Relaxed structures from a DFT study of Sn on Si's site at the Si core of the basal 90° Shockley partial in SiC (P63mc)

They can include metastable forms and reference structures, such as a clean host or a free molecule. Learned potentials proposed many of the starting structures, and made any amorphous part.

The defect in the dipole's cell (C448Si447Sn, charge +2), relaxed in r2SCAN:
896
Lattice="19.5527 -20.1928 -1.5565 17.7566 20.1928 1.5522 0 0 12.3107" pbc="T T T"
Si 8.974 -2.384 -0.184
C 8.889 -5.501 -0.063
C 17.576 -17.964 -0.018
Si 19.373 -17.341 -0.011
C 19.454 -15.45 -0.012
Si 15.945 -14.788 -0.014
Si 21.245 -14.825 -0.012
C 15.97 -12.902 -0.013
C 21.282 -12.923 -0.013
Si 14.209 -12.265 -0.013
Si 19.512 -12.289 -0.012
Si 24.853 -12.316 -0.019
C 14.204 -10.396 -0.013
C 19.519 -10.397 -0.01
C 24.864 -10.402 -0.013
Si 12.43 -9.783 -0.014
Si 17.742 -9.765 -0.01
Si 23.081 -9.765 -0.011
Si 28.433 -9.77 -0.016
C 12.411 -7.912 -0.018
C 17.718 -7.873 -0.008
C 23.07 -7.854 -0.006
C 28.443 -7.834 -0.009
Si 8.883 -7.348 -0.035
Si 14.17 -7.279 -0.011
Si 19.486 -7.245 -0.006
Si 24.85 -7.219 -0.005
Si 30.24 -7.223 -0.01
C 14.128 -5.403 -0.006
C 19.433 -5.353 -0.002
C 24.815 -5.308 0.003
C 30.271 -5.304 -0.008
Si 10.643 -4.884 -0.018
Si 5.409 -4.81 -0.021
Si 15.871 -4.748 -0.002
Si 21.195 -4.715 -0.002
Si 32.095 -4.699 -0.007
C 10.652 -3.054 -0.007
C 5.491 -2.925 -0.019
C 15.772 -2.857 0.006
C 21.084 -2.814 0
C 32.194 -2.785 -0.002
Si 13.985 -2.253 0.007
Si 3.792 -2.237 0.01
Si 19.259 -2.203 0.003
Si 30.428 -2.126 -0.014
C 13.785 -0.366 0.032
C 19.061 -0.315 0.008
C 24.359 -0.254 0.013
C 36.008 -0.303 -0.008
Si 26.598 -4.663 0.052
Si 24.641 -2.162 0.05
C 4.054 -0.345 0.07
Si 5.933 0.243 0.122
Si 11.99 0.23 0.074
Si 27.435 0.627 0.133
C 26.471 -2.754 0.221
Si 9.405 0.205 1.203
C 8.072 -3.026 1.363
C 8.968 2.095 1.414
C 20.23 -17.98 1.53
C 22.119 -15.467 1.528
C 16.804 -15.432 1.524
Si 23.92 -14.854 1.522
Si 18.586 -14.808 1.525
C 13.326 -12.877 1.525
C 18.622 -12.913 1.526
C 23.952 -12.942 1.522
Si 16.858 -12.279 1.526
Si 22.178 -12.3 1.526
C 11.549 -10.406 1.525
C 16.859 -10.397 1.527
C 22.189 -10.399 1.529
C 27.54 -10.413 1.523
Si 9.773 -9.8 1.523
Si 15.085 -9.772 1.527
Si 20.406 -9.766 1.529
Si 25.759 -9.765 1.527
C 9.764 -7.939 1.511
C 15.061 -7.891 1.527
C 20.387 -7.865 1.533
C 25.76 -7.84 1.533
Si 11.529 -7.32 1.526
Si 16.822 -7.256 1.531
Si 22.161 -7.237 1.534
Si 27.549 -7.208 1.539
C 6.257 -5.454 1.516
C 11.508 -5.461 1.53
C 16.77 -5.371 1.536
C 22.111 -5.338 1.539
Si 8.029 -4.874 1.457
Si 13.239 -4.784 1.532
Si 18.521 -4.729 1.537
Si 23.879 -4.696 1.543
Si 29.373 -4.663 1.531
C 2.89 -2.871 1.541
C 13.166 -2.894 1.545
C 18.41 -2.834 1.542
C 29.416 -2.735 1.523
Si 6.373 -2.357 1.526
Si 11.394 -2.309 1.528
Si 16.605 -2.217 1.547
Si 21.921 -2.19 1.55
Si 33.135 -2.177 1.531
C 1.343 -0.317 1.549
C 21.701 -0.296 1.546
C 33.352 -0.279 1.497
Si 19.883 0.33 1.549
Si 35.165 0.339 1.521
Si 29.933 0.45 1.5
C 3.353 2.193 1.55
C 19.73 2.221 1.55
C 30.075 2.314 1.545
Si 5.183 2.795 1.544
Si 10.753 2.756 1.517
Si 31.872 2.911 1.536
C 5.248 4.696 1.535
C 10.689 4.659 1.532
C 16.069 4.712 1.546
C 31.921 4.788 1.537
Si 7.057 5.304 1.509
Si 12.469 5.314 1.542
Si 17.836 5.357 1.547
Si 28.431 5.473 1.545
C 7.077 7.227 1.527
C 12.445 7.225 1.542
C 17.8 7.251 1.545
C 23.121 7.283 1.548
C 28.425 7.328 1.54
Si 10.655 7.849 1.539
Si 16.013 7.869 1.545
Si 21.34 7.892 1.546
Si 26.652 7.927 1.546
C 10.659 9.769 1.543
C 16.008 9.764 1.545
C 21.33 9.766 1.543
C 26.644 9.782 1.537
Si 14.231 10.399 1.544
Si 19.558 10.398 1.544
Si 24.867 10.39 1.54
C 14.253 12.307 1.547
C 19.573 12.287 1.544
C 24.866 12.254 1.535
Si 16.043 12.928 1.546
Si 21.348 12.901 1.542
C 16.098 14.824 1.549
C 21.39 14.782 1.542
Si 17.896 15.449 1.549
C 27.553 -5.285 1.555
C 23.751 -2.789 1.558
Si 27.584 -2.131 1.623
C 11.155 -0.42 1.595
C 16.393 -0.331 1.564
Si 3.154 0.302 1.566
Si 14.567 0.286 1.587
Si 24.896 0.538 1.552
C 14.384 2.178 1.554
C 24.951 2.345 1.561
Si 16.152 2.823 1.551
Si 21.464 2.876 1.552
Si 26.693 3.001 1.615
C 21.399 4.752 1.55
C 26.667 4.842 1.565
Si 23.144 5.411 1.554
C 18.008 17.346 1.554
Si 16.264 17.993 1.551
C 27.907 -0.212 1.67
C 6.745 -0.522 1.758
C 8.277 -0.526 2.472
Si 8.808 -2.355 2.907
Si 8.882 -7.335 3.045
C 8.878 -5.477 3.02
C 30.762 -0.246 2.986
Si 32.548 0.369 3.035
Si 7.942 2.717 2.972
C 7.955 4.64 3.027
C 17.57 -17.965 3.06
Si 19.368 -17.341 3.066
C 19.45 -15.449 3.065
Si 15.952 -14.779 3.064
Si 21.242 -14.825 3.065
C 15.976 -12.897 3.065
C 21.28 -12.923 3.065
Si 14.211 -12.27 3.067
Si 19.511 -12.289 3.066
Si 24.854 -12.318 3.059
C 14.206 -10.401 3.066
C 19.518 -10.398 3.068
C 24.865 -10.404 3.065
Si 12.433 -9.788 3.063
Si 17.74 -9.767 3.068
Si 23.082 -9.764 3.068
Si 28.434 -9.772 3.065
C 12.417 -7.923 3.059
C 17.717 -7.875 3.07
C 23.073 -7.85 3.072
C 28.444 -7.841 3.075
Si 14.172 -7.28 3.064
Si 19.484 -7.246 3.072
Si 24.855 -7.214 3.072
Si 30.235 -7.215 3.074
C 14.131 -5.404 3.067
C 19.429 -5.354 3.077
C 24.825 -5.296 3.076
C 30.259 -5.287 3.079
Si 5.41 -4.816 3.065
Si 10.617 -4.828 3.051
Si 15.87 -4.746 3.075
Si 21.19 -4.717 3.078
Si 32.088 -4.701 3.072
Si 26.615 -4.644 3.085
C 5.497 -2.939 3.073
C 10.575 -2.934 3.058
C 15.768 -2.852 3.083
C 21.068 -2.819 3.084
C 32.17 -2.797 3.071
C 26.553 -2.701 3.107
Si 3.788 -2.247 3.08
Si 13.976 -2.246 3.089
Si 19.251 -2.203 3.084
Si 24.661 -2.162 3.074
Si 30.395 -2.124 3.062
C 13.699 -0.365 3.144
C 3.973 -0.35 3.109
C 19.047 -0.316 3.082
C 24.375 -0.266 3.072
C 35.997 -0.302 3.071
Si 5.767 0.24 3.146
Si 0.506 0.321 3.091
Si 17.241 0.312 3.092
Si 22.497 0.365 3.088
C 6.069 2.131 3.067
C 11.663 2.12 3.088
C 17.072 2.205 3.087
C 22.361 2.248 3.091
C 32.701 2.257 3.068
Si 2.489 2.83 3.091
Si 13.452 2.782 3.093
Si 18.821 2.846 3.087
Si 24.075 2.933 3.131
Si 34.487 2.874 3.072
Si 29.284 3.02 3.097
C 13.378 4.68 3.083
C 18.742 4.731 3.085
C 24.038 4.794 3.097
C 29.301 4.86 3.078
Si 9.759 5.276 3.066
Si 15.156 5.335 3.086
Si 20.497 5.379 3.087
Si 31.075 5.448 3.079
Si 25.785 5.453 3.105
C 9.758 7.205 3.076
C 15.124 7.238 3.084
C 20.464 7.263 3.084
C 25.772 7.312 3.087
Si 7.978 7.857 3.07
Si 13.334 7.857 3.083
Si 18.682 7.88 3.084
Si 23.994 7.911 3.085
Si 29.312 7.929 3.081
C 13.334 9.764 3.084
C 18.674 9.765 3.083
C 23.984 9.772 3.079
Si 11.555 10.41 3.083
Si 16.899 10.398 3.083
Si 22.211 10.394 3.081
C 11.572 12.335 3.088
C 16.921 12.297 3.084
C 22.218 12.272 3.08
Si 13.371 12.944 3.085
Si 18.702 12.918 3.084
Si 23.99 12.873 3.073
C 13.417 14.849 3.088
C 18.755 14.808 3.086
Si 20.542 15.428 3.084
Si 15.229 15.464 3.088
C 15.337 17.366 3.091
Si 18.915 17.979 3.094
Si 11.819 0.221 3.19
C 27.534 2.391 3.152
Si 27.845 0.589 3.462
Si 8.34 0.214 4.294
C 8.058 -3.005 4.497
Si 29.955 0.54 4.47
C 8.797 2.081 4.504
C 20.228 -17.979 4.603
Si 22.038 -17.36 4.609
C 22.118 -15.466 4.602
C 16.803 -15.434 4.602
Si 23.92 -14.853 4.597
Si 18.586 -14.809 4.605
C 13.323 -12.886 4.604
C 18.622 -12.914 4.605
C 23.952 -12.941 4.597
Si 16.858 -12.279 4.605
Si 22.178 -12.299 4.603
C 11.55 -10.405 4.602
C 16.858 -10.397 4.606
C 22.189 -10.398 4.606
C 27.538 -10.416 4.6
Si 9.774 -9.801 4.597
Si 15.084 -9.77 4.604
Si 20.407 -9.765 4.607
Si 25.76 -9.764 4.605
C 9.765 -7.941 4.583
C 15.06 -7.888 4.605
C 20.389 -7.863 4.61
C 25.759 -7.836 4.61
Si 11.527 -7.317 4.589
Si 16.821 -7.256 4.609
Si 22.164 -7.232 4.611
Si 27.545 -7.196 4.614
C 6.258 -5.46 4.597
C 11.506 -5.455 4.583
C 16.768 -5.371 4.613
C 22.118 -5.331 4.616
C 27.534 -5.257 4.625
Si 8.021 -4.865 4.556
Si 13.246 -4.795 4.606
Si 18.519 -4.729 4.616
Si 23.893 -4.685 4.618
Si 29.337 -4.619 4.608
C 2.894 -2.865 4.62
C 13.181 -2.916 4.617
C 18.404 -2.834 4.622
C 23.792 -2.778 4.618
C 29.329 -2.633 4.6
Si 11.414 -2.362 4.629
Si 6.377 -2.297 4.609
Si 16.604 -2.217 4.623
Si 21.932 -2.185 4.619
Si 33.125 -2.179 4.602
C 1.359 -0.317 4.638
C 16.405 -0.331 4.631
C 21.678 -0.3 4.608
C 33.338 -0.282 4.589
Si 14.592 0.288 4.645
Si 19.873 0.329 4.618
Si 35.155 0.339 4.607
Si 25.102 0.39 4.65
C 3.367 2.188 4.633
C 14.399 2.18 4.627
C 19.721 2.22 4.624
C 24.961 2.284 4.646
C 30.137 2.387 4.614
Si 10.683 2.683 4.601
Si 5.203 2.78 4.627
Si 16.159 2.826 4.626
Si 21.456 2.872 4.631
Si 31.893 2.941 4.614
C 10.656 4.618 4.612
C 5.256 4.686 4.615
C 16.073 4.714 4.623
C 21.395 4.752 4.625
C 26.663 4.84 4.646
C 31.938 4.809 4.614
Si 7.064 5.29 4.588
Si 12.452 5.293 4.619
Si 17.838 5.358 4.624
Si 23.138 5.42 4.629
Si 28.428 5.46 4.63
C 7.08 7.218 4.605
C 12.437 7.213 4.62
C 17.801 7.251 4.623
C 23.117 7.29 4.622
C 28.426 7.322 4.621
Si 10.653 7.848 4.616
Si 16.014 7.87 4.622
Si 21.339 7.894 4.623
Si 26.652 7.924 4.624
C 10.659 9.767 4.619
C 16.009 9.764 4.622
C 21.329 9.768 4.621
C 26.644 9.779 4.614
Si 14.232 10.401 4.621
Si 19.557 10.398 4.622
Si 24.868 10.391 4.617
C 14.254 12.309 4.623
C 19.573 12.286 4.622
C 24.867 12.258 4.612
Si 16.044 12.928 4.623
Si 21.347 12.9 4.62
C 16.099 14.824 4.625
C 21.39 14.78 4.621
Si 17.896 15.45 4.626
C 18.007 17.349 4.632
Si 16.26 17.993 4.629
Si 27.377 -2.074 4.67
C 6.594 -0.402 4.688
Si 3.181 0.298 4.665
Si 26.667 2.989 4.681
C 11.025 -0.533 4.839
C 26.875 -0.232 4.795
C 9.483 -0.553 5.514
Si 8.974 -2.384 5.972
C 17.578 -17.965 6.136
Si 19.373 -17.342 6.143
C 19.454 -15.45 6.143
Si 15.943 -14.791 6.14
Si 21.245 -14.825 6.143
C 15.97 -12.903 6.142
C 21.282 -12.923 6.142
Si 14.209 -12.267 6.141
Si 19.513 -12.289 6.143
Si 24.852 -12.316 6.136
C 14.204 -10.397 6.142
C 19.519 -10.397 6.145
C 24.864 -10.403 6.142
Si 12.43 -9.783 6.14
Si 17.741 -9.765 6.145
Si 23.082 -9.763 6.145
Si 28.435 -9.773 6.139
C 12.411 -7.912 6.136
C 17.717 -7.873 6.147
C 23.073 -7.849 6.149
C 28.445 -7.843 6.144
Si 8.882 -7.348 6.12
Si 14.17 -7.279 6.144
Si 19.485 -7.245 6.149
Si 30.237 -7.218 6.136
C 8.889 -5.501 6.093
C 14.128 -5.403 6.149
C 30.262 -5.295 6.13
Si 10.643 -4.884 6.138
Si 5.41 -4.81 6.134
Si 32.086 -4.697 6.14
C 10.653 -3.054 6.149
C 5.492 -2.925 6.137
C 32.164 -2.787 6.133
Si 30.378 -2.119 6.119
C 24.222 -0.267 6.133
C 36.003 -0.304 6.14
C 30.634 -0.222 6.064
Si 32.498 0.373 6.115
C 11.691 2.121 6.145
C 32.697 2.256 6.148
Si 7.953 2.721 6.091
C 7.958 4.643 6.126
Si 9.759 5.279 6.146
Si 7.978 7.856 6.147
Si 24.855 -7.211 6.151
C 19.43 -5.353 6.153
C 24.825 -5.292 6.158
Si 15.871 -4.747 6.153
Si 21.191 -4.714 6.154
Si 26.616 -4.636 6.179
C 15.773 -2.856 6.163
C 21.071 -2.815 6.155
C 26.558 -2.693 6.215
Si 13.986 -2.252 6.163
Si 3.792 -2.237 6.165
Si 19.253 -2.201 6.159
Si 24.63 -2.129 6.178
C 13.787 -0.365 6.188
C 4.054 -0.345 6.225
C 19.05 -0.314 6.167
Si 11.991 0.23 6.23
Si 0.499 0.323 6.162
Si 17.234 0.312 6.175
Si 22.477 0.352 6.153
C 6.099 2.14 6.184
C 17.068 2.204 6.168
C 22.345 2.246 6.161
C 27.516 2.36 6.221
Si 13.465 2.794 6.157
Si 18.82 2.844 6.167
Si 24.058 2.944 6.166
Si 34.485 2.87 6.153
Si 29.271 2.956 6.171
C 13.384 4.687 6.159
C 18.742 4.729 6.164
C 24.028 4.807 6.16
C 29.294 4.824 6.164
Si 15.16 5.338 6.16
Si 20.497 5.378 6.165
Si 31.067 5.433 6.156
Si 25.779 5.459 6.176
C 9.759 7.207 6.153
C 15.126 7.239 6.16
C 20.465 7.263 6.162
C 25.769 7.318 6.163
Si 13.335 7.856 6.157
Si 18.682 7.88 6.162
Si 23.993 7.912 6.161
Si 29.313 7.93 6.157
C 13.335 9.762 6.158
C 18.674 9.765 6.161
C 23.983 9.774 6.156
Si 11.557 10.407 6.158
Si 16.9 10.398 6.161
Si 22.21 10.395 6.159
C 11.576 12.329 6.16
C 16.921 12.296 6.161
C 22.217 12.272 6.158
Si 13.372 12.943 6.162
Si 18.702 12.919 6.161
Si 23.991 12.87 6.153
C 13.418 14.847 6.163
C 18.756 14.809 6.163
Si 20.542 15.431 6.162
Si 15.228 15.464 6.163
C 15.331 17.365 6.164
Si 18.919 17.98 6.172
Si 5.933 0.243 6.278
Si 27.162 0.549 6.523
Si 9.405 0.205 7.358
C 8.072 -3.026 7.519
Si 8.029 -4.874 7.613
C 33.357 -0.282 7.645
Si 25.073 0.542 7.574
C 8.968 2.095 7.569
C 20.23 -17.98 7.685
C 22.119 -15.467 7.683
C 16.807 -15.431 7.678
Si 23.92 -14.854 7.677
Si 18.588 -14.807 7.68
C 13.328 -12.874 7.68
C 18.623 -12.912 7.681
C 23.953 -12.942 7.677
Si 16.859 -12.278 7.68
Si 22.178 -12.3 7.681
C 11.549 -10.403 7.68
C 16.859 -10.396 7.682
C 22.189 -10.398 7.683
C 27.54 -10.414 7.678
Si 9.773 -9.799 7.678
Si 15.085 -9.771 7.681
Si 20.406 -9.766 7.684
Si 25.76 -9.765 7.681
C 9.764 -7.938 7.666
C 15.061 -7.89 7.682
C 20.387 -7.865 7.687
C 25.761 -7.84 7.687
Si 11.529 -7.319 7.681
Si 16.822 -7.256 7.686
Si 22.162 -7.234 7.688
Si 27.551 -7.207 7.685
C 6.257 -5.454 7.671
C 11.508 -5.461 7.686
C 16.77 -5.37 7.691
C 22.111 -5.336 7.692
C 27.56 -5.289 7.689
Si 13.24 -4.784 7.687
Si 18.522 -4.728 7.694
Si 23.88 -4.688 7.693
Si 29.387 -4.674 7.684
C 2.889 -2.87 7.695
C 13.167 -2.894 7.701
C 18.411 -2.833 7.701
C 23.748 -2.787 7.691
C 29.455 -2.767 7.685
Si 6.373 -2.357 7.681
Si 11.394 -2.309 7.684
Si 16.606 -2.217 7.705
Si 21.921 -2.181 7.695
Si 33.14 -2.18 7.667
Si 27.65 -2.115 7.706
C 1.341 -0.317 7.702
C 16.396 -0.33 7.725
C 21.685 -0.295 7.703
Si 3.152 0.302 7.721
Si 14.569 0.286 7.745
Si 19.886 0.33 7.708
Si 35.165 0.338 7.673
Si 29.932 0.394 7.663
C 3.352 2.193 7.705
C 14.384 2.178 7.71
C 19.724 2.221 7.705
C 30.086 2.288 7.705
C 24.913 2.393 7.712
Si 5.183 2.795 7.699
Si 10.753 2.756 7.673
Si 16.153 2.822 7.707
Si 21.461 2.871 7.702
Si 31.865 2.899 7.691
Si 26.66 3.017 7.739
C 5.248 4.696 7.691
C 10.689 4.659 7.688
C 16.07 4.712 7.702
C 21.397 4.752 7.704
C 31.922 4.782 7.693
C 26.664 4.862 7.72
Si 7.057 5.304 7.664
Si 12.47 5.313 7.697
Si 17.837 5.357 7.703
Si 23.141 5.417 7.705
Si 28.428 5.474 7.695
C 7.077 7.226 7.683
C 12.445 7.224 7.697
C 17.801 7.25 7.701
C 23.119 7.289 7.701
C 28.427 7.331 7.694
Si 10.655 7.848 7.693
Si 16.013 7.869 7.7
Si 21.34 7.893 7.701
Si 26.652 7.929 7.699
C 10.659 9.766 7.696
C 16.009 9.763 7.7
C 21.329 9.767 7.698
C 26.644 9.783 7.692
Si 14.231 10.398 7.698
Si 19.558 10.398 7.699
Si 24.866 10.39 7.695
C 14.254 12.306 7.699
C 19.573 12.287 7.7
C 24.866 12.254 7.69
Si 16.044 12.927 7.7
Si 21.348 12.901 7.697
C 16.099 14.822 7.7
C 21.39 14.782 7.698
Si 17.896 15.449 7.702
C 18.008 17.346 7.706
Si 16.263 17.993 7.7
C 11.155 -0.42 7.751
C 6.745 -0.522 7.914
C 28.157 -0.244 7.874
C 8.277 -0.526 8.627
C 26.489 -2.748 9.067
Si 8.807 -2.355 9.062
Si 7.942 2.717 9.128
C 17.574 -17.964 9.217
Si 19.37 -17.34 9.222
C 19.452 -15.448 9.22
Si 15.956 -14.775 9.218
Si 21.243 -14.824 9.22
C 15.978 -12.894 9.22
C 21.281 -12.923 9.22
Si 14.213 -12.266 9.22
Si 19.512 -12.289 9.221
Si 24.855 -12.318 9.214
C 14.207 -10.398 9.221
C 19.518 -10.397 9.223
C 24.866 -10.403 9.22
Si 12.433 -9.787 9.219
Si 17.741 -9.766 9.222
Si 23.082 -9.765 9.223
Si 28.434 -9.769 9.22
C 12.417 -7.922 9.215
C 17.717 -7.874 9.225
C 23.071 -7.854 9.226
C 28.444 -7.836 9.228
Si 8.882 -7.334 9.201
Si 14.172 -7.28 9.22
Si 19.485 -7.245 9.227
Si 24.851 -7.217 9.226
Si 30.243 -7.227 9.223
C 8.878 -5.477 9.176
C 14.131 -5.404 9.222
C 19.432 -5.353 9.232
C 24.819 -5.307 9.227
C 30.279 -5.314 9.224
Si 5.41 -4.816 9.22
Si 10.617 -4.828 9.206
Si 15.871 -4.746 9.23
Si 21.194 -4.714 9.233
Si 26.603 -4.657 9.195
Si 32.105 -4.71 9.22
C 5.496 -2.939 9.228
C 10.574 -2.934 9.214
C 15.769 -2.852 9.24
C 21.081 -2.816 9.242
C 32.223 -2.81 9.212
Si 3.786 -2.247 9.235
Si 13.977 -2.246 9.245
Si 19.26 -2.202 9.242
Si 24.657 -2.133 9.184
Si 30.477 -2.135 9.195
C 19.061 -0.315 9.248
C 30.819 -0.254 9.158
C 35.997 -0.302 9.225
C 24.404 -0.236 9.173
Si 0.506 0.321 9.246
Si 22.551 0.364 9.211
Si 32.572 0.364 9.198
C 6.068 2.131 9.222
C 11.664 2.12 9.244
C 17.074 2.204 9.245
C 22.355 2.249 9.243
C 32.713 2.256 9.224
Si 2.489 2.83 9.246
Si 13.453 2.782 9.249
Si 18.824 2.845 9.242
Si 34.492 2.874 9.226
Si 24.059 2.953 9.248
Si 29.291 3.025 9.229
C 7.954 4.64 9.182
C 13.379 4.68 9.239
C 18.744 4.73 9.242
C 29.306 4.867 9.23
Si 9.759 5.276 9.222
Si 15.157 5.335 9.241
Si 20.499 5.378 9.242
Si 31.079 5.45 9.23
C 9.759 7.205 9.231
C 15.124 7.237 9.239
C 20.466 7.263 9.24
C 25.77 7.323 9.242
Si 7.978 7.856 9.225
Si 13.334 7.857 9.238
Si 18.683 7.88 9.239
Si 23.992 7.913 9.24
Si 29.314 7.932 9.232
C 13.335 9.763 9.238
C 18.674 9.765 9.238
C 23.983 9.774 9.235
Si 11.556 10.409 9.234
Si 16.899 10.398 9.238
Si 22.21 10.395 9.237
C 11.573 12.332 9.234
C 16.92 12.297 9.239
C 22.217 12.273 9.236
Si 13.371 12.942 9.235
Si 18.701 12.918 9.239
Si 23.99 12.873 9.229
C 13.419 14.845 9.233
C 18.755 14.808 9.24
Si 20.541 15.429 9.239
Si 15.231 15.463 9.237
C 15.341 17.363 9.234
Si 18.914 17.979 9.247
C 13.7 -0.365 9.3
C 3.971 -0.349 9.264
Si 5.766 0.241 9.301
Si 11.819 0.221 9.346
Si 17.248 0.313 9.254
C 27.536 2.414 9.277
C 24.03 4.814 9.254
Si 25.779 5.466 9.251
Si 27.872 0.617 9.534
Si 8.339 0.214 10.449
Si 29.986 0.553 10.609
C 9.765 -7.941 10.739
Si 11.527 -7.317 10.745
C 11.506 -5.455 10.739
Si 8.02 -4.865 10.712
C 8.057 -3.005 10.652
C 29.56 -2.723 10.747
Si 25.094 0.445 10.748
C 8.796 2.081 10.659
Si 7.064 5.291 10.744
C 20.229 -17.979 10.76
Si 22.039 -17.36 10.765
C 22.118 -15.465 10.758
C 16.804 -15.432 10.758
Si 23.92 -14.852 10.752
Si 18.587 -14.808 10.76
C 13.325 -12.878 10.759
C 18.622 -12.913 10.76
C 23.952 -12.941 10.753
Si 16.859 -12.277 10.761
Si 22.178 -12.3 10.758
C 11.55 -10.404 10.758
C 16.859 -10.396 10.762
C 22.188 -10.399 10.761
C 27.539 -10.414 10.755
Si 9.773 -9.8 10.753
Si 15.085 -9.769 10.76
Si 20.407 -9.765 10.762
Si 25.761 -9.763 10.759
C 15.061 -7.888 10.761
C 20.39 -7.862 10.765
C 25.761 -7.834 10.765
Si 16.821 -7.255 10.764
Si 22.166 -7.232 10.766
Si 27.546 -7.186 10.766
C 6.257 -5.46 10.752
C 16.769 -5.37 10.768
C 22.123 -5.328 10.77
C 27.539 -5.226 10.775
Si 13.246 -4.795 10.761
Si 18.521 -4.729 10.771
Si 23.9 -4.685 10.768
Si 29.391 -4.66 10.758
C 2.892 -2.865 10.776
C 13.181 -2.916 10.772
C 18.409 -2.835 10.777
C 23.821 -2.766 10.771
Si 11.413 -2.362 10.784
Si 6.377 -2.297 10.764
Si 16.607 -2.218 10.779
Si 21.954 -2.185 10.773
Si 33.144 -2.179 10.759
Sn 27.485 -2.117 10.803
C 6.593 -0.402 10.843
C 1.358 -0.317 10.794
C 16.407 -0.331 10.787
C 21.74 -0.295 10.768
C 33.355 -0.282 10.757
Si 3.181 0.298 10.821
Si 14.593 0.288 10.801
Si 19.9 0.332 10.779
Si 35.164 0.339 10.769
C 3.367 2.188 10.789
C 14.4 2.18 10.783
C 19.729 2.22 10.784
C 24.953 2.319 10.783
C 30.147 2.402 10.762
Si 10.683 2.684 10.756
Si 5.203 2.781 10.783
Si 16.161 2.826 10.782
Si 21.462 2.872 10.778
Si 31.905 2.948 10.761
Si 26.666 3.014 10.791
C 10.655 4.618 10.767
C 5.256 4.686 10.771
C 16.074 4.714 10.779
C 21.398 4.752 10.783
C 31.944 4.815 10.768
C 26.665 4.855 10.794
Si 12.452 5.294 10.774
Si 17.839 5.358 10.78
Si 23.14 5.424 10.784
Si 28.431 5.472 10.773
C 7.08 7.219 10.76
C 12.437 7.214 10.775
C 17.801 7.251 10.779
C 23.118 7.292 10.782
C 28.427 7.329 10.774
Si 10.653 7.849 10.771
Si 16.014 7.87 10.777
Si 21.339 7.895 10.779
Si 26.652 7.928 10.778
C 10.659 9.769 10.774
C 16.009 9.764 10.777
C 21.329 9.768 10.776
C 26.643 9.781 10.77
Si 14.231 10.401 10.776
Si 19.557 10.398 10.777
Si 24.868 10.392 10.772
C 14.253 12.309 10.777
C 19.572 12.287 10.777
C 24.867 12.258 10.767
Si 16.043 12.928 10.778
Si 21.347 12.901 10.775
C 16.098 14.824 10.778
C 21.389 14.78 10.776
Si 17.896 15.45 10.78
C 18.007 17.349 10.785
Si 16.26 17.993 10.78
C 26.848 -0.079 10.889
C 11.025 -0.533 10.994
C 9.483 -0.553 11.67
C 30.617 -0.216 12.232
Si 7.953 2.721 12.247
Si 0.502 0.323 12.32
Si 17.238 0.312 12.328
Si 22.5 0.372 12.323
Si 32.51 0.381 12.275
C 6.099 2.14 12.339
C 11.69 2.121 12.3
C 17.072 2.204 12.324
C 22.361 2.252 12.324
C 32.696 2.262 12.304
Si 13.465 2.794 12.312
Si 18.823 2.844 12.322
Si 24.073 2.947 12.303
Si 34.489 2.873 12.308
Si 29.307 3.002 12.309
C 7.958 4.644 12.282
C 13.383 4.687 12.314
C 18.743 4.729 12.32
C 24.037 4.802 12.325
C 29.3 4.848 12.314
Si 9.759 5.28 12.301
Si 15.159 5.338 12.315
Si 20.498 5.378 12.32
Si 31.077 5.446 12.308
Si 25.785 5.458 12.331
C 9.759 7.208 12.308
C 15.125 7.239 12.315
C 20.465 7.263 12.318
C 25.772 7.315 12.321
Si 7.978 7.856 12.303
Si 13.335 7.856 12.313
Si 18.682 7.88 12.318
Si 23.994 7.912 12.319
Si 29.313 7.932 12.312
C 13.336 9.762 12.314
C 18.673 9.765 12.316
C 23.984 9.773 12.313
Si 11.558 10.407 12.315
Si 16.899 10.399 12.316
Si 22.211 10.394 12.314
C 11.577 12.327 12.319
C 16.92 12.297 12.317
C 22.217 12.271 12.313
Si 13.373 12.942 12.319
Si 18.701 12.919 12.317
Si 23.991 12.87 12.308
C 13.422 14.846 12.322
C 18.755 14.809 12.318
Si 20.541 15.431 12.318
Si 15.233 15.463 12.32
C 15.343 17.364 12.323
Si 18.917 17.98 12.328
C 27.533 2.411 12.356
